Relaxed surfaces of CsGeSiSnP3 (C2/m)

Miller indices refer to the conventional cell with roughly a = 16.3 Å, b = 3.7 Å, c = 12.6 Å, beta = 102.5°. A slab's termination, or an adsorbate's site, needn't be the most stable one. Unless it was free, the lattice is the bulk crystal's, which may come from another functional.

A (100) slab (4 Cs, 4 Ge, 12 P, 4 Si and 4 Sn atoms), relaxed in r2SCAN+rVV10:
28
Lattice="3.7154 0 0 0 12.3466 0 0 0 30.6282" pbc="T T F"
P 1.858 0.588 8.285
Cs 0 6.403 8.675
Sn 1.858 3.099 9.106
P 0 9.932 9.396
Si 0 12.189 9.395
Ge 1.858 9.57 10.821
P 0 3.155 10.903
P 1.858 7.349 11.441
Ge 0 0.936 11.519
Si 1.858 10.687 12.934
P 1.858 0.575 12.957
Sn 0 7.358 13.21
Cs 1.858 3.976 13.874
P 0 9.901 14.014
P 0 2.445 16.614
Cs 1.858 8.37 16.754
Sn 0 4.989 17.419
Si 1.858 1.66 17.694
P 1.858 11.772 17.671
Ge 0 11.411 19.109
P 1.858 4.998 19.187
P 0 9.192 19.725
Ge 1.858 2.776 19.807
Si 0 0.157 21.234
P 0 2.415 21.233
Sn 1.858 9.248 21.522
Cs 0 5.944 21.953
P 1.858 11.759 22.344

A (100) slab (6 Cs, 6 Ge, 18 P, 6 Si and 6 Sn atoms), relaxed in r2SCAN+rVV10:
42
Lattice="3.7154 0 0 0 12.3466 0 0 0 38.9396" pbc="T T F"
P 1.858 0.7 8.326
Cs 0 6.472 8.538
Sn 1.858 3.19 9.232
P 0 10.003 9.335
Si 0 12.263 9.409
Ge 1.858 9.6 10.75
P 0 3.187 11.023
P 1.858 7.359 11.312
Ge 0 0.948 11.564
Si 1.858 10.66 12.891
P 1.858 0.546 12.99
Sn 0 7.308 13.076
P 0 9.839 13.94
Cs 1.858 3.935 14.018
Cs 1.858 8.259 16.589
P 0 2.412 16.719
Sn 0 4.93 17.643
P 1.858 11.687 17.611
Si 1.858 1.578 17.757
Ge 0 11.253 19.024
P 1.858 4.855 19.41
P 0 9.002 19.53
Ge 1.858 2.604 19.916
Si 0 12.279 21.182
P 0 2.17 21.328
Sn 1.858 8.927 21.297
P 1.858 11.444 22.221
Cs 0 5.598 22.351
Cs 0 9.921 24.922
P 1.858 4.017 24.999
P 0 0.964 25.949
Sn 1.858 6.549 25.864
Si 0 3.197 26.049
Ge 1.858 0.562 27.375
P 0 6.497 27.627
P 1.858 10.669 27.917
Ge 0 4.257 28.189
Si 1.858 1.594 29.531
P 1.858 3.854 29.605
Sn 0 10.667 29.708
Cs 1.858 7.384 30.402
P 0 0.81 30.614
